Relaxed surfaces of TlRbBiF6 (P21/c)

Miller indices refer to the conventional cell with roughly a = 19.2 Å, b = 5.8 Å, c = 5.8 Å, beta = 89.8°. A slab's termination, or an adsorbate's site, needn't be the most stable one. Unless it was free, the lattice is the bulk crystal's, which may come from another functional.

A (100) slab (4 Bi, 24 F, 4 Rb and 4 Tl atoms), relaxed in r2SCAN:
36
Lattice="5.7733 0 0 0 5.7853 0 0 0 35.0312" pbc="T T F"
Tl 0.043 2.9 8.323
F 4.509 1.415 9.915
F 1.51 1.563 9.93
F 1.506 4.213 9.935
F 4.505 4.382 9.916
Bi 5.675 0.004 11.218
Bi 2.781 2.885 11.23
F 4.445 1.364 12.523
F 1.578 1.527 12.535
F 1.586 4.258 12.536
F 4.455 4.417 12.525
Rb 0.043 2.926 14.43
Rb 2.939 5.75 14.437
F 0.131 0.284 15.448
F 3.018 2.61 15.448
F 0.94 3.831 17.106
F 3.828 4.846 17.109
Tl 0.001 0 17.516
Tl 2.886 2.892 17.516
F 1.946 0.939 17.925
F 4.832 1.953 17.922
F 2.755 3.176 19.583
F 5.642 5.503 19.584
Rb 2.844 0.034 20.601
Rb 5.721 2.858 20.594
F 1.301 1.365 22.495
F 4.205 1.525 22.507
F 4.215 4.257 22.508
F 1.309 4.42 22.497
Bi 2.985 2.897 23.814
Bi 0.105 5.778 23.801
F 1.381 1.32 25.096
F 4.155 1.489 25.115
F 4.151 4.307 25.116
F 1.376 4.456 25.101
Tl 2.843 0.007 26.708

A (100) slab (4 Bi, 24 F, 4 Rb and 4 Tl atoms), relaxed in r2SCAN with the first 18 atoms held:
36
Lattice="5.7733 0 0 0 5.7853 0 0 0 33.3732" pbc="T T F"
F 1.313 1.365 13.35
F 4.2 1.528 13.35
F 4.207 4.254 13.351
F 1.321 4.424 13.351
Bi 2.995 2.898 14.656
Bi 0.108 5.78 14.656
F 1.318 1.356 15.964
F 4.205 1.537 15.964
F 4.203 4.258 15.966
F 1.316 4.42 15.966
Tl 2.87 0 17.926
Tl 5.757 2.893 17.926
F 4.425 1.366 19.886
F 1.538 1.527 19.886
F 1.536 4.248 19.887
F 4.423 4.43 19.887
Bi 5.633 0.005 21.196
Bi 2.746 2.888 21.196
F 1.201 3.974 7.523
F 4.087 4.704 7.523
Tl 2.978 2.955 8.284
Tl 0.092 5.723 8.284
F 2.056 0.951 8.39
F 4.942 1.941 8.39
F 2.804 3.156 10.405
F 5.69 5.522 10.405
Rb 2.845 0.026 11.48
Rb 5.731 2.867 11.48
F 4.36 1.375 22.373
F 1.473 1.517 22.373
F 1.474 4.27 22.369
F 4.361 4.408 22.369
Rb 5.763 2.895 24.429
Rb 2.876 5.783 24.429
F 0.014 0.001 24.66
F 2.9 2.891 24.66
